Relaxed point defects in Rb2Pd3Se4 (Fmmm)

Each is one defect in a periodic cell, named by the atoms that it adds and removes. Nearby atoms may have rearranged, and its site needn't be the most stable one. Unless it was free, the lattice is the bulk crystal's, which may come from another functional.

One Se vacancy (Pd24Rb16Se31), relaxed in r2SCAN:
71
Lattice="-6.4684 11.0327 0 0 -22.0654 0 12.9367 -11.0327 13.8505" pbc="T T T"
Pd -3.198 -16.563 0.041
Pd -1.633 -13.775 0.036
Pd 0 -10.999 0.04
Pd -1.674 -8.263 0.044
Pd -3.27 -5.53 0.041
Pd -4.836 -2.743 0.036
Pd -4.795 2.769 0.044
Pd -4.872 -13.692 0.056
Pd -1.597 -2.66 0.056
Se -3.445 -7.455 1.619
Se 0 -1.565 1.646
Se -3.023 3.577 1.619
Se -3.258 -14.688 1.669
Se 0 -12.867 1.656
Se 0 -9.138 1.67
Se -3.21 -3.656 1.669
Rb 0 -16.587 2.069
Rb -3.231 -11.006 2.085
Rb 0 -5.474 2.076
Rb -3.237 0.027 2.085
Rb 3.232 -16.592 4.801
Rb 0 -11.051 4.825
Rb 3.236 -5.559 4.801
Rb 0 -0.047 4.879
Se 3.24 -20.25 5.293
Se 0 -14.733 5.283
Se 3.227 -12.902 5.294
Se 3.228 -9.217 5.293
Se 0 -7.378 5.288
Se 0 -3.676 5.282
Se 3.242 -1.869 5.294
Se 0 3.614 5.275
Pd 4.853 -19.324 6.927
Pd 1.615 -13.826 6.924
Pd 4.848 -13.81 6.925
Pd 3.227 -11.059 6.935
Pd 1.615 -8.291 6.927
Pd 4.849 -8.308 6.925
Pd 0 -5.527 6.919
Pd 1.62 -2.777 6.925
Pd 4.853 -2.793 6.924
Pd 3.241 -0.026 6.935
Pd 1.619 2.725 6.925
Pd 0 5.475 6.91
Se 6.468 -25.786 8.555
Se 3.238 -20.235 8.567
Se 6.468 -18.401 8.556
Se 6.468 -14.715 8.562
Se 3.229 -12.912 8.567
Se 3.23 -9.202 8.567
Se 6.468 -7.396 8.558
Se 3.239 -1.879 8.567
Rb 6.468 -22.116 8.972
Rb 3.231 -16.568 9.011
Rb 6.468 -11.051 9.038
Rb 3.237 -5.536 9.011
Rb 9.731 -22.057 11.764
Rb 6.468 -16.476 11.768
Rb 9.674 -11.024 11.764
Rb 6.468 -5.494 11.782
Se 6.468 -20.201 12.031
Se 9.724 -18.359 12.214
Se 9.681 -7.326 12.214
Se 6.468 -1.801 12.24
Se 9.649 -25.722 12.286
Se 9.756 -14.69 12.286
Se 6.468 -12.858 12.255
Se 6.468 -9.123 12.286
Pd 11.437 -30.366 13.665
Pd 6.468 -21.886 13.714
Pd 7.968 -19.333 13.665
